Relaxed structures from a DFT study of these cases:
- a 2-atom Mo cluster on monolayer h-BN
- a single Mo adatom on monolayer h-BN
- a 3-atom Mo cluster on monolayer h-BN
- a 4-atom Mo cluster on monolayer h-BN
- a 5-atom Mo cluster on monolayer h-BN
- a 6-atom Mo cluster on monolayer h-BN

They can include metastable forms and reference structures, such as a clean host or a free molecule. Learned potentials proposed many of the starting structures, and made any amorphous part.

A slab (B25Mo3N25, net moment 2 μB), relaxed in PBEsol:
53
Lattice="12.5185 0 0 6.2592 10.8413 0 0 0 18.5311" pbc="T T F"
B 10.015 0 1.937
N 8.764 0.722 1.937
N 10.016 2.891 1.947
B 10.015 4.338 1.931
N 8.767 5.061 1.938
N 11.263 5.06 1.923
B 8.765 6.506 1.921
B 11.264 6.505 1.9
N 7.515 7.23 1.937
N 10.014 7.227 1.887
N 12.514 7.229 1.897
B 7.512 8.673 1.931
B 10.014 8.67 1.9
B 12.516 8.672 1.893
B 15.02 8.678 1.934
N 6.26 9.397 1.947
N 8.762 9.392 1.923
N 11.266 9.391 1.897
N 13.769 9.395 1.908
N 16.274 9.397 1.936
B 13.773 10.837 1.936
N 1.25 0.719 2.027
N 6.261 0.713 1.979
N 11.267 0.723 1.957
B 6.279 2.153 2.031
B 8.768 2.167 1.961
B 11.264 2.168 1.972
N 7.519 2.892 2.014
N 12.514 2.892 2.027
B 7.518 4.346 2.026
B 12.512 4.343 2.005
B 6.271 6.506 2.025
B 13.758 6.506 1.974
B 16.271 6.529 2.028
N 5.012 7.234 2.013
N 15.014 7.234 1.976
B 5.01 8.678 1.96
B 6.258 10.84 1.971
B 8.765 10.832 2.005
B 11.262 10.83 1.976
N 3.755 0.7 2.066
B 13.753 2.158 2.089
N 3.752 5.082 2.149
N 6.282 5.072 2.125
N 13.75 5.07 2.065
N 5.026 2.876 2.157
B 3.764 2.135 2.307
N 2.487 2.881 2.264
B 14.998 4.361 2.307
B 5.026 4.348 2.354
Mo 5.023 2.929 4.396
Mo 3.803 5.066 4.385
Mo 2.843 3.093 4.546

A slab (B25Mo3N25, net moment 2 μB), relaxed in rev-vdW-DF2:
53
Lattice="12.5465 0 0 6.2732 10.8656 0 0 0 18.5725" pbc="T T F"
B 10.037 4.347 1.95
N 11.288 5.072 1.935
B 8.784 6.52 1.943
B 11.289 6.52 1.912
N 10.037 7.243 1.906
N 12.543 7.245 1.903
B 7.529 8.692 1.949
B 10.036 8.69 1.912
B 12.545 8.691 1.9
B 15.054 8.697 1.939
N 8.782 9.413 1.933
N 11.291 9.413 1.902
N 13.8 9.416 1.913
N 16.31 9.418 1.95
B 13.804 10.861 1.94
B 10.038 0 1.954
N 1.254 0.721 2.026
N 3.763 0.706 2.038
N 6.275 0.716 1.97
N 8.783 0.724 1.95
N 11.292 0.724 1.976
B 6.291 2.159 2.029
B 8.787 2.172 1.976
B 11.29 2.173 1.986
N 7.534 2.898 2.023
N 10.038 2.897 1.966
N 12.543 2.898 2.027
B 7.533 4.355 2.042
B 12.54 4.352 1.999
N 8.786 5.072 1.96
N 13.785 5.079 2.04
B 6.284 6.52 2.042
B 13.791 6.521 1.965
B 16.307 6.542 2.027
N 5.022 7.249 2.022
N 7.531 7.246 1.96
N 15.05 7.25 1.969
B 5.02 8.697 1.975
N 6.274 9.418 1.965
B 6.272 10.864 1.985
B 8.784 10.857 1.998
B 11.288 10.856 1.965
B 13.787 2.165 2.078
N 6.294 5.082 2.141
N 2.497 2.89 2.234
N 5.035 2.881 2.168
N 3.759 5.093 2.164
B 3.769 2.143 2.259
B 15.033 4.366 2.26
B 5.035 4.356 2.365
Mo 5.037 2.932 4.456
Mo 3.802 5.077 4.45
Mo 2.857 3.099 4.629

A slab (B25Mo3N25, net moment 2 μB), relaxed in PBEsol:
53
Lattice="12.5185 0 0 6.2592 10.8413 0 0 0 18.5311" pbc="T T F"
N 1.235 0.732 1.929
B 11.265 2.169 1.948
N 10.015 2.891 1.948
B 2.477 0.015 1.984
B 5.035 0.011 2.042
B 7.519 0.004 1.987
B 10.015 0 1.976
B 12.511 0.003 1.964
N 3.751 0.721 2.038
N 6.278 0.734 1.971
N 8.768 0.724 1.966
N 11.263 0.724 1.955
B 3.754 2.182 2.044
B 6.266 2.173 1.994
B 8.764 2.17 1.961
B 13.764 2.174 1.962
N 2.502 2.893 2.007
N 5.008 2.892 2.03
N 7.514 2.894 1.978
N 12.516 2.893 1.954
B 5.008 4.338 2.034
B 7.511 4.337 1.995
B 10.014 4.334 1.96
B 12.518 4.336 1.975
B 15.022 4.339 2.02
N 3.755 5.059 2.042
N 6.259 5.06 2.023
N 8.761 5.055 1.979
N 11.267 5.054 1.963
N 13.77 5.059 2.005
B 3.756 6.505 2.046
B 6.259 6.504 2.037
B 8.763 6.497 1.999
B 11.266 6.495 1.986
B 13.771 6.503 2.028
N 5.007 7.228 2.044
N 7.511 7.227 2.038
N 10.014 7.205 1.975
N 12.518 7.224 2.028
N 15.022 7.227 2.045
B 5.006 8.672 2.022
B 15.025 8.673 2.028
N 6.258 9.397 2.012
N 8.762 9.401 2.048
N 11.269 9.396 2.001
N 13.774 9.398 2.03
N 16.275 9.396 2.005
B 10.021 8.643 2.055
B 7.499 8.668 2.053
B 12.53 8.667 2.055
Mo 10.042 10.093 3.945
Mo 11.728 9.042 5.41
Mo 10.104 9.932 6.257

A slab (B25Mo3N25, net moment 2 μB), relaxed in rev-vdW-DF2:
53
Lattice="12.5465 0 0 6.2732 10.8656 0 0 0 18.5725" pbc="T T F"
N 1.239 0.734 1.933
B 2.484 0.016 1.981
B 5.041 0.008 2.011
B 7.534 0.002 1.987
B 10.037 0 1.996
B 12.539 0.003 1.978
N 3.761 0.722 2.031
N 6.286 0.732 1.971
N 8.785 0.725 1.987
N 11.289 0.725 1.978
B 3.763 2.185 2.042
B 6.278 2.177 2.004
B 8.783 2.173 1.986
B 11.29 2.174 1.971
B 13.795 2.179 1.969
N 2.508 2.898 2.011
N 5.018 2.898 2.035
N 7.529 2.899 1.999
N 10.037 2.897 1.975
N 12.544 2.899 1.97
B 5.019 4.348 2.043
B 7.528 4.346 2.013
B 10.036 4.344 1.978
B 12.546 4.346 1.984
B 15.056 4.348 2.025
N 3.764 5.071 2.048
N 6.273 5.072 2.037
N 8.781 5.067 1.994
N 11.292 5.066 1.973
N 13.801 5.07 2.007
B 8.784 6.513 2.003
B 11.291 6.511 1.973
B 13.802 6.518 2.017
N 7.529 7.245 2.047
N 10.037 7.222 1.963
N 12.547 7.241 2.001
N 15.056 7.244 2.037
B 5.017 8.692 2.036
B 12.558 8.687 2.014
B 15.058 8.692 2.023
N 6.273 9.418 2.025
N 8.785 9.424 2.05
N 11.297 9.418 1.986
N 13.805 9.418 2.006
N 16.312 9.417 2.017
B 3.764 6.52 2.051
B 6.273 6.52 2.051
N 5.019 7.244 2.056
B 7.517 8.688 2.062
B 10.045 8.664 2.053
Mo 9.991 10.061 4.017
Mo 11.303 8.594 5.521
Mo 9.664 9.581 6.265

A slab (B25Mo4N25), relaxed in r2SCAN+rVV10:
54
Lattice="12.4975 0 0 6.2488 10.8232 0 0 0 18.5" pbc="T T F"
B 2.5 -0.001 2.009
B 7.499 0 1.986
B 9.998 0.003 1.991
B 12.497 0.001 2.008
N 1.249 0.72 2.01
N 3.75 0.721 2.006
N 6.249 0.721 1.99
N 8.748 0.722 1.989
N 11.248 0.722 2.004
B 3.75 2.16 2.016
B 6.254 2.162 1.992
B 8.748 2.165 1.994
B 11.246 2.165 2.009
B 13.743 2.161 2.017
N 2.499 2.883 2.02
N 5 2.884 2.001
N 7.499 2.887 1.983
N 9.997 2.887 1.999
N 12.497 2.886 2.015
B 5.015 4.322 2.033
B 7.502 4.33 1.972
B 9.998 4.33 1.994
B 12.493 4.328 2.008
N 6.25 5.051 1.954
N 8.749 5.051 1.978
N 11.248 5.051 1.999
N 13.745 5.051 2.006
B 6.253 6.494 1.99
B 8.749 6.494 1.986
B 11.247 6.494 1.996
B 13.745 6.497 1.996
N 5 7.219 1.99
N 7.499 7.216 1.98
N 9.998 7.216 1.994
N 12.497 7.215 1.988
N 14.995 7.217 1.964
B 7.501 8.658 1.994
B 9.999 8.658 2
B 12.499 8.659 1.988
B 14.996 8.661 1.97
B 17.493 8.664 1.98
N 6.248 9.379 1.999
N 8.749 9.38 2.001
N 11.249 9.38 1.996
N 13.748 9.381 1.975
N 16.245 9.383 1.971
B 11.249 10.822 2
B 14.982 4.321 2.051
N 3.749 5.047 2.144
B 16.243 6.51 2.066
Mo 3.766 4.969 4.625
Mo 5.22 7.701 5.157
Mo 15.412 6.736 5.466
Mo 5.858 5.772 5.762

A slab (B25Mo4N25), relaxed in r2SCAN+rVV10:
54
Lattice="12.4975 0 0 6.2488 10.8232 0 0 0 18.5" pbc="T T F"
B 7.498 0 1.934
N 3.749 0.72 1.941
N 6.248 0.72 1.935
N 8.748 0.722 1.941
N 12.496 7.216 1.941
B 9.998 8.659 1.949
B 12.495 8.658 1.933
N 11.248 9.38 1.928
N 13.745 9.381 1.934
B 11.247 10.821 1.933
B 0.002 0.003 2.001
B 2.5 -0.001 1.956
B 9.997 0.005 1.96
N 1.25 0.723 1.973
N 11.248 0.723 1.975
B 1.251 2.165 1.966
B 3.746 2.161 1.965
B 6.249 2.159 1.969
B 8.753 2.162 1.96
B 11.25 2.166 1.97
N 2.5 2.886 1.965
N 4.999 2.88 1.997
N 7.501 2.878 1.977
N 9.999 2.886 1.974
N 12.499 2.887 1.968
B 2.5 4.329 1.978
B 10.001 4.33 1.998
B 12.498 4.33 1.966
N 3.748 5.05 2.018
N 11.249 5.051 1.971
N 13.747 5.051 1.965
B 8.749 6.503 2.036
B 11.247 6.494 1.955
B 13.743 6.493 1.965
N 10.001 7.217 1.961
N 14.991 7.218 1.996
B 7.507 8.654 2.038
B 14.992 8.661 1.968
N 8.75 9.382 1.962
N 16.241 9.387 1.976
B 4.99 4.317 2.085
B 7.512 4.315 2.061
N 8.752 5.05 2.055
B 16.232 6.493 2.088
N 7.512 7.223 2.095
B 17.49 8.677 2.06
N 6.25 9.384 2.058
N 6.256 5.022 2.2
N 4.978 7.236 2.198
B 6.263 6.502 2.403
Mo 6.325 5.32 4.539
Mo 5.273 7.157 4.535
Mo 4.899 5.738 6.724
Mo 6.693 6.72 6.835

A slab (B25Mo4N25), relaxed in r2SCAN+rVV10:
54
Lattice="12.4975 0 0 6.2488 10.8232 0 0 0 18.5" pbc="T T F"
B 9.998 0 1.908
B 12.493 0.003 1.947
N 8.751 0.722 1.91
N 11.247 0.722 1.895
B 8.75 2.165 1.893
B 11.247 2.165 1.884
B 13.743 2.168 1.942
N 2.495 2.891 1.943
N 7.501 2.887 1.907
N 9.999 2.886 1.871
N 12.497 2.887 1.892
B 7.5 4.329 1.92
B 9.999 4.327 1.894
B 12.497 4.329 1.906
B 14.995 4.333 1.937
N 8.748 5.048 1.908
N 11.248 5.048 1.911
N 13.747 5.051 1.926
B 17.492 8.658 1.943
N 16.247 9.38 1.93
B 7.504 0.006 2
N 1.243 0.726 1.992
B 3.741 2.181 2.03
B 6.259 2.163 1.99
N 5.001 2.888 2.024
B 5 4.333 1.977
N 3.75 5.051 1.957
N 6.249 5.051 1.955
B 3.749 6.494 1.959
B 6.246 6.492 1.98
B 8.754 6.485 1.995
B 11.245 6.486 2.005
B 13.749 6.491 1.977
N 4.999 7.215 1.961
N 7.498 7.213 2.028
N 12.5 7.208 2.043
N 14.998 7.215 1.97
B 7.481 8.657 2.038
B 15.001 8.658 1.977
N 6.242 9.382 1.951
N 13.755 9.381 2.041
N 6.264 0.729 2.055
N 9.998 7.198 2.065
B 12.52 8.645 2.125
B 2.475 0.015 2.191
N 3.738 0.744 2.202
N 8.723 9.379 2.211
N 11.273 9.366 2.304
B 5.021 0.021 2.362
B 9.991 8.629 2.371
Mo 11.034 9.516 4.533
Mo 4.301 0.939 4.586
Mo 8.854 8.823 4.596
Mo 8.806 10.82 5.637

A slab (B25Mo4N25), relaxed in r2SCAN+rVV10:
54
Lattice="12.4975 0 0 6.2488 10.8232 0 0 0 18.5" pbc="T T F"
B 2.499 -0.001 1.902
B 9.999 -0.001 1.946
N 1.249 0.717 1.906
N 3.749 0.721 1.922
N 11.247 0.718 1.933
B 3.751 2.161 1.94
N 4.998 2.886 1.938
B 5.003 4.329 1.942
N 6.249 5.051 1.923
B 6.249 6.494 1.904
N 5.003 7.218 1.908
N 7.498 7.215 1.893
B 5.002 8.66 1.906
B 7.499 8.658 1.885
N 6.25 9.379 1.881
N 8.747 9.381 1.891
N 16.25 9.383 1.934
B 6.249 10.82 1.905
B 4.997 0.005 1.955
B 7.499 0.005 1.999
N 6.248 0.723 1.974
N 8.748 0.721 1.977
B 1.245 2.155 1.979
B 6.247 2.165 1.959
B 8.744 2.161 2
B 11.251 2.155 2.016
N 2.501 2.881 1.97
N 7.497 2.885 1.975
B 2.518 4.319 1.997
B 7.494 4.328 1.957
N 3.754 5.052 1.972
N 8.741 5.051 1.983
B 3.755 6.503 1.982
B 8.744 6.497 1.953
N 9.991 7.22 1.984
B 9.993 8.661 1.952
B 15.008 8.66 2.017
N 11.243 9.386 1.98
N 9.994 2.88 2.056
N 12.496 2.865 2.064
B 9.975 4.322 2.081
N 15.015 7.228 2.066
B 12.492 8.683 2.08
N 13.751 9.386 2.055
N 11.223 5.042 2.246
N 13.766 5.04 2.155
N 12.493 7.242 2.247
B 12.505 4.3 2.326
B 11.218 6.512 2.257
B 13.776 6.502 2.328
Mo 13.665 5.099 4.385
Mo 11.359 4.857 4.581
Mo 12.717 7.214 4.582
Mo 10.639 6.841 5.358

A slab (B25Mo4N25), relaxed in r2SCAN+rVV10:
54
Lattice="12.4975 0 0 6.2488 10.8232 0 0 0 18.5" pbc="T T F"
B 7.498 0.002 1.927
N 6.252 0.723 1.927
N 8.744 0.724 1.916
B 6.25 2.166 1.913
B 8.746 2.167 1.911
N 5.002 2.888 1.926
N 7.498 2.886 1.895
N 9.994 2.888 1.928
B 5 4.328 1.927
B 7.499 4.326 1.911
B 9.997 4.328 1.933
N 6.249 5.046 1.916
N 8.748 5.046 1.927
B 5.003 0.009 2.009
B 9.993 0.011 1.97
N 11.23 0.732 2.041
B 3.759 2.163 2.008
B 11.239 2.166 1.993
N 2.503 2.89 2.036
N 12.492 2.892 2.012
B 2.501 4.332 1.985
B 12.496 4.333 1.977
N 3.75 5.051 1.953
N 11.247 5.051 1.954
N 13.747 5.052 1.976
B 3.747 6.491 1.957
B 6.255 6.484 1.97
B 8.745 6.485 1.992
B 11.25 6.49 1.976
B 13.747 6.494 1.966
N 4.999 7.212 1.972
N 7.498 7.195 2.04
N 10 7.208 2.009
N 12.498 7.215 1.976
N 14.997 7.215 1.958
B 12.5 8.659 1.986
B 14.994 8.658 1.956
B 17.493 8.657 1.951
N 6.24 9.375 2.03
N 11.253 9.381 2.038
N 13.748 9.38 1.954
N 16.244 9.382 1.969
N 3.768 0.733 2.073
B 13.745 2.183 2.069
B 10.012 8.647 2.067
B 12.476 0.002 2.235
N 1.241 0.742 2.198
B 7.49 8.639 2.234
N 8.762 9.362 2.2
B 2.524 0.015 2.354
Mo 1.303 0.523 4.49
Mo 5.919 9.17 4.498
Mo 8.619 9.521 4.498
Mo 6.752 9.623 6.361

A slab (B25Mo4N25), relaxed in PBEsol:
54
Lattice="12.5185 0 0 6.2592 10.8413 0 0 0 18.5311" pbc="T T F"
B 10.015 0.001 1.902
N 8.766 0.724 1.9
N 11.265 0.724 1.898
B 8.765 2.169 1.879
B 11.265 2.169 1.881
N 7.514 2.893 1.894
N 10.016 2.891 1.855
N 12.517 2.892 1.896
B 7.513 4.336 1.904
B 10.016 4.335 1.876
B 12.518 4.336 1.899
B 15.02 4.341 1.939
N 3.756 5.06 1.948
N 6.26 5.059 1.938
N 8.763 5.056 1.892
N 11.268 5.056 1.896
N 13.77 5.059 1.922
B 3.756 6.505 1.948
N 5.008 7.227 1.949
B 17.521 8.673 1.941
N 16.274 9.396 1.925
B 7.518 0.006 2.001
B 12.512 0.004 1.974
B 3.747 2.188 2.05
B 6.271 2.167 1.988
B 13.764 2.172 1.973
N 2.497 2.897 1.965
N 5.01 2.893 2.02
B 5.009 4.341 1.966
B 6.257 6.502 1.966
B 8.77 6.496 1.985
B 11.265 6.496 1.996
B 13.773 6.502 1.973
N 7.511 7.224 2.02
N 12.522 7.219 2.046
N 15.024 7.227 1.965
B 15.026 8.673 1.974
N 6.25 9.399 1.968
N 13.78 9.397 2.048
N 1.24 0.729 2.054
N 6.277 0.732 2.064
N 10.016 7.208 2.057
B 7.49 8.671 2.052
B 12.543 8.659 2.143
N 3.746 0.748 2.232
N 8.736 9.392 2.235
B 2.473 0.017 2.289
N 11.292 9.381 2.319
B 5.034 0.023 2.383
B 10.008 8.637 2.386
Mo 4.258 0.944 4.502
Mo 8.843 8.846 4.51
Mo 11.009 9.547 4.5
Mo 2.495 0.013 5.486

A slab (B25Mo4N25), relaxed in rev-vdW-DF2:
54
Lattice="12.5465 0 0 6.2732 10.8656 0 0 0 18.5725" pbc="T T F"
B 10.037 0 1.917
N 8.785 0.725 1.915
N 11.291 0.725 1.907
B 8.784 2.173 1.895
B 11.291 2.174 1.895
N 7.53 2.899 1.905
N 10.038 2.897 1.877
N 12.545 2.898 1.907
B 7.529 4.346 1.916
B 10.038 4.345 1.896
B 12.546 4.346 1.917
B 15.055 4.35 1.949
N 8.783 5.068 1.907
N 11.293 5.068 1.916
N 13.802 5.07 1.94
N 16.311 9.417 1.941
B 7.533 0.005 2.006
B 12.541 0.002 1.961
N 1.247 0.729 2.014
B 3.756 2.191 2.04
B 6.283 2.172 1.987
B 13.797 2.177 1.96
N 2.505 2.902 1.958
N 5.02 2.899 2.019
B 5.02 4.35 1.974
N 3.764 5.071 1.963
N 6.274 5.07 1.95
B 3.764 6.519 1.967
B 6.271 6.517 1.976
B 8.789 6.512 1.991
B 11.29 6.512 2.008
B 13.804 6.516 1.99
N 5.019 7.243 1.965
N 7.527 7.242 2.023
N 15.057 7.243 1.984
B 7.509 8.69 2.045
B 15.06 8.692 1.989
B 17.561 8.691 1.95
N 6.266 9.418 1.962
N 6.287 0.732 2.06
N 10.038 7.227 2.064
N 12.55 7.236 2.055
B 12.57 8.679 2.142
N 13.81 9.418 2.053
B 2.483 0.015 2.213
N 3.752 0.748 2.221
N 8.757 9.416 2.225
N 11.317 9.403 2.321
B 5.041 0.022 2.373
B 10.029 8.661 2.379
Mo 11.062 9.553 4.543
Mo 4.31 0.932 4.59
Mo 8.888 8.853 4.598
Mo 8.822 10.861 5.608

A slab (B25Mo4N25), relaxed in PBEsol:
54
Lattice="12.5185 0 0 6.2592 10.8413 0 0 0 18.5311" pbc="T T F"
B 7.51 0.002 1.913
N 6.263 0.725 1.912
N 8.759 0.725 1.906
B 6.261 2.169 1.896
B 8.761 2.171 1.901
N 5.011 2.893 1.912
N 7.511 2.891 1.878
N 10.011 2.893 1.926
B 5.009 4.335 1.912
B 7.512 4.333 1.899
B 10.014 4.336 1.929
N 3.756 5.059 1.939
N 6.259 5.054 1.904
N 8.763 5.055 1.924
B 3.753 6.501 1.948
N 15.022 7.227 1.947
B 15.017 8.673 1.948
N 13.77 9.396 1.94
B 5.012 0.01 2.008
B 10.009 0.011 1.977
B 3.767 2.168 2.008
B 11.257 2.17 2.007
N 2.508 2.895 2.039
N 12.513 2.896 2.029
B 2.505 4.338 1.978
B 12.516 4.34 1.979
N 11.266 5.059 1.953
N 13.77 5.06 1.971
B 6.266 6.494 1.975
B 8.759 6.496 2.004
B 11.268 6.501 1.978
B 13.769 6.504 1.956
N 5.007 7.222 1.973
N 10.017 7.22 2.026
N 12.519 7.227 1.971
B 12.52 8.674 1.978
B 17.521 8.67 1.964
N 11.273 9.398 2.039
N 16.269 9.398 1.974
N 3.778 0.736 2.088
N 11.247 0.734 2.067
B 13.768 2.188 2.092
N 7.511 7.205 2.063
B 10.031 8.662 2.091
N 6.248 9.389 2.053
N 1.244 0.743 2.229
N 8.777 9.379 2.229
B 12.494 -0.001 2.279
B 7.498 8.652 2.277
B 2.535 0.018 2.385
Mo 1.256 0.478 4.465
Mo 5.867 9.162 4.474
Mo 8.556 9.521 4.465
Mo 6.659 9.618 6.314

A slab (B25Mo4N25), relaxed in rev-vdW-DF2:
54
Lattice="12.5465 0 0 6.2732 10.8656 0 0 0 18.5725" pbc="T T F"
B 7.527 0.002 1.929
N 6.277 0.726 1.933
N 8.779 0.727 1.918
B 6.275 2.174 1.919
B 8.78 2.175 1.916
N 5.022 2.9 1.933
N 7.528 2.897 1.9
N 10.034 2.9 1.936
B 5.02 4.344 1.929
B 7.529 4.343 1.915
B 10.036 4.345 1.94
N 6.273 5.066 1.917
N 8.783 5.066 1.934
B 5.022 0.009 2.019
B 10.032 0.01 1.971
N 11.275 0.734 2.046
B 3.774 2.172 2.019
B 11.283 2.175 2.001
N 2.513 2.901 2.046
N 12.541 2.902 2.025
B 2.511 4.348 1.99
B 12.545 4.349 1.986
N 3.764 5.071 1.953
N 11.291 5.07 1.963
N 13.801 5.071 1.984
B 3.762 6.516 1.955
B 6.28 6.51 1.97
B 8.78 6.511 1.999
B 11.294 6.516 1.985
B 13.801 6.519 1.97
N 5.019 7.24 1.97
N 7.528 7.224 2.043
N 10.039 7.237 2.023
N 12.547 7.243 1.983
N 15.056 7.244 1.958
B 12.549 8.693 1.99
B 15.052 8.692 1.955
B 17.562 8.691 1.961
N 6.264 9.411 2.047
N 11.297 9.418 2.045
N 13.801 9.417 1.953
N 16.307 9.419 1.97
N 3.783 0.736 2.093
B 13.799 2.192 2.089
B 10.052 8.681 2.088
B 12.524 0 2.244
N 1.246 0.744 2.229
B 7.517 8.673 2.243
N 8.795 9.4 2.229
B 2.537 0.016 2.375
Mo 1.252 0.476 4.51
Mo 5.867 9.176 4.545
Mo 8.57 9.54 4.51
Mo 6.665 9.636 6.389

A slab (B25Mo5N25), relaxed in r2SCAN+rVV10:
55
Lattice="12.4975 0 0 6.2488 10.8232 0 0 0 18.5" pbc="T T F"
B 5.001 0.001 1.931
N 3.75 0.722 1.934
N 2.499 2.887 1.937
B 12.5 4.333 1.941
B 14.996 4.33 1.927
N 3.747 5.052 1.94
N 11.25 5.051 1.926
N 13.748 5.051 1.901
B 8.748 6.492 1.929
B 11.248 6.494 1.883
B 13.746 6.494 1.885
B 16.245 6.494 1.927
N 4.998 7.215 1.937
N 7.498 7.214 1.932
N 9.999 7.214 1.885
N 12.498 7.215 1.861
N 14.997 7.215 1.901
B 7.501 8.657 1.933
B 10 8.657 1.89
B 12.498 8.658 1.884
B 14.995 8.655 1.939
N 8.75 9.379 1.914
N 11.25 9.38 1.886
N 13.748 9.378 1.926
B 8.75 10.822 1.934
N 1.251 0.721 1.966
N 6.249 0.725 1.994
B 1.254 2.163 1.963
B 3.746 2.164 1.96
N 4.992 2.89 2.021
N 12.502 2.887 1.999
B 4.994 4.332 2
N 8.746 5.049 1.991
N 6.242 5.055 2.018
B 6.248 6.497 1.958
B 5.002 8.656 1.962
N 6.25 9.379 1.965
N 16.248 9.376 1.995
B 6.252 10.821 2.002
N 11.251 0.72 2.088
B 6.228 2.16 2.142
B 11.259 2.165 2.111
B 7.492 4.35 2.139
B 10.003 4.339 2.081
B 13.74 10.814 2.082
B 16.252 10.813 2.11
N 8.749 0.687 2.296
N 10.028 2.902 2.294
N 7.469 2.904 2.358
B 8.752 2.163 2.62
Mo 7.722 2.762 4.611
Mo 8.583 0.505 4.769
Mo 10.115 3.136 4.769
Mo 6.723 0.561 5.615
Mo 9.144 4.718 5.624

A slab (B25Mo5N25), relaxed in r2SCAN+rVV10:
55
Lattice="12.4975 0 0 6.2488 10.8232 0 0 0 18.5" pbc="T T F"
N 8.751 0.719 1.735
B 7.507 0 1.806
N 6.253 0.726 1.824
N 11.25 0.718 1.796
B 6.247 2.166 1.819
B 8.752 2.156 1.794
N 7.497 2.881 1.814
N 16.25 9.379 1.805
B 16.25 10.821 1.772
B 5.002 0.026 1.947
N 1.246 0.724 1.906
N 3.745 0.727 1.948
B 1.251 2.161 1.928
B 3.747 2.168 1.903
B 11.247 2.154 1.873
N 2.498 2.888 1.933
N 4.997 2.887 1.859
N 10 2.868 1.873
B 4.995 4.33 1.903
B 7.478 4.315 1.927
N 3.747 5.051 1.938
N 6.242 5.052 1.94
B 3.753 6.495 1.937
N 4.995 7.218 1.912
B 5 8.661 1.872
B 15.005 8.665 1.891
N 6.245 9.382 1.903
N 13.764 9.388 1.898
B 6.248 10.821 1.867
N 12.498 2.881 1.967
B 2.503 4.327 1.979
B 6.244 6.504 2
N 15.002 7.218 1.984
B 8.737 10.822 2.004
B 12.512 4.308 2.126
N 8.727 5.024 2.125
N 13.75 5.049 2.092
B 13.772 6.492 2.136
N 7.473 7.226 2.148
B 7.487 8.666 2.073
B 9.983 4.276 2.202
B 12.537 8.699 2.23
N 8.726 9.398 2.157
N 11.262 9.415 2.158
N 11.256 5.008 2.346
N 9.996 7.217 2.279
B 8.714 6.483 2.379
N 12.536 7.228 2.358
B 9.989 8.694 2.4
B 11.247 6.491 2.539
Mo 8.718 4.921 4.412
Mo 9.942 7.232 4.437
Mo 11.337 9.447 4.443
Mo 10.807 4.934 4.603
Mo 12.358 7.622 4.615

A slab (B25Mo5N25), relaxed in r2SCAN+rVV10:
55
Lattice="12.4975 0 0 6.2488 10.8232 0 0 0 18.5" pbc="T T F"
N 15 7.213 1.732
N 3.753 5.05 1.805
B 3.752 6.492 1.771
B 13.756 6.494 1.805
N 5.001 7.212 1.799
N 12.501 7.219 1.825
B 12.495 8.66 1.819
B 15.001 8.65 1.789
N 13.746 9.375 1.81
B 4.994 0.001 1.902
N 3.747 0.722 1.937
N 6.242 0.723 1.937
B 3.753 2.166 1.936
N 4.995 2.888 1.912
B 2.508 4.336 1.888
B 5 4.331 1.874
N 6.245 5.053 1.908
N 13.764 5.059 1.894
B 6.248 6.492 1.873
N 7.495 7.218 1.915
B 4.998 8.648 1.873
B 7.5 8.654 1.934
B 9.995 8.662 1.908
N 8.747 9.382 1.938
N 11.246 9.381 1.861
N 16.249 9.361 1.868
B 13.727 10.808 1.924
B 6.244 2.175 2
N 2.505 2.889 1.98
B 8.737 6.493 2.013
B 11.251 6.52 1.952
N 9.994 7.221 1.955
N 6.249 9.374 1.969
B 8.751 10.821 1.979
N 1.253 0.72 2.088
N 8.727 0.694 2.123
B 1.274 2.163 2.131
N 7.473 2.896 2.15
B 7.487 4.336 2.078
B 6.263 10.803 2.12
B 12.537 4.369 2.226
N 8.726 5.069 2.165
N 11.262 5.085 2.161
B 16.232 10.77 2.196
N 11.255 0.68 2.333
N 9.996 2.888 2.278
B 8.714 2.153 2.38
N 12.537 2.899 2.352
B 9.989 4.364 2.404
B 11.248 2.163 2.531
Mo 8.726 0.584 4.409
Mo 9.948 2.895 4.437
Mo 11.345 5.112 4.447
Mo 10.818 0.607 4.589
Mo 12.371 3.291 4.613

A slab (B25Mo5N25), relaxed in r2SCAN+rVV10:
55
Lattice="12.4975 0 0 6.2488 10.8232 0 0 0 18.5" pbc="T T F"
B 0.003 0.001 1.936
B 2.498 0.002 1.897
B 4.992 0 1.937
N 1.25 0.723 1.894
N 3.746 0.724 1.882
N 6.243 0.728 1.936
B 1.25 2.163 1.894
B 3.749 2.163 1.881
B 6.247 2.165 1.932
N 2.499 2.884 1.881
N 4.999 2.886 1.901
N 12.497 2.884 1.921
B 2.501 4.321 1.928
B 5.004 4.324 1.937
N 8.745 9.382 1.923
B 7.49 0.013 2.034
N 11.253 0.725 1.959
B 8.748 2.168 2.014
B 11.248 2.164 1.955
N 7.498 2.886 1.974
N 9.998 2.885 1.991
B 7.498 4.329 1.978
B 9.993 4.324 1.999
B 12.496 4.32 1.961
N 3.753 5.042 1.952
N 11.244 5.043 2.009
N 13.746 5.039 1.966
N 6.25 5.05 1.968
N 8.747 5.05 2.001
B 3.768 6.48 2.031
B 6.252 6.494 1.997
B 8.744 6.494 2
B 11.23 6.484 2.036
N 5.006 7.216 2.044
N 7.499 7.216 1.983
N 9.991 7.218 2.02
B 5.004 8.668 2.047
B 7.499 8.66 1.952
B 9.995 8.669 1.982
N 6.253 9.383 1.96
N 11.233 9.391 2.01
B 16.26 10.822 2.048
N 8.752 0.726 2.078
B 13.75 6.47 2.125
N 12.481 7.203 2.125
N 16.268 9.393 2.127
N 15.015 7.189 2.16
N 13.743 9.409 2.167
B 12.48 8.681 2.273
B 15.007 8.67 2.395
Mo 12.576 7.425 4.415
Mo 14.801 7.379 4.468
Mo 14.319 9.605 4.631
Mo 12.027 9.341 5.761
Mo 13.853 8.723 6.742
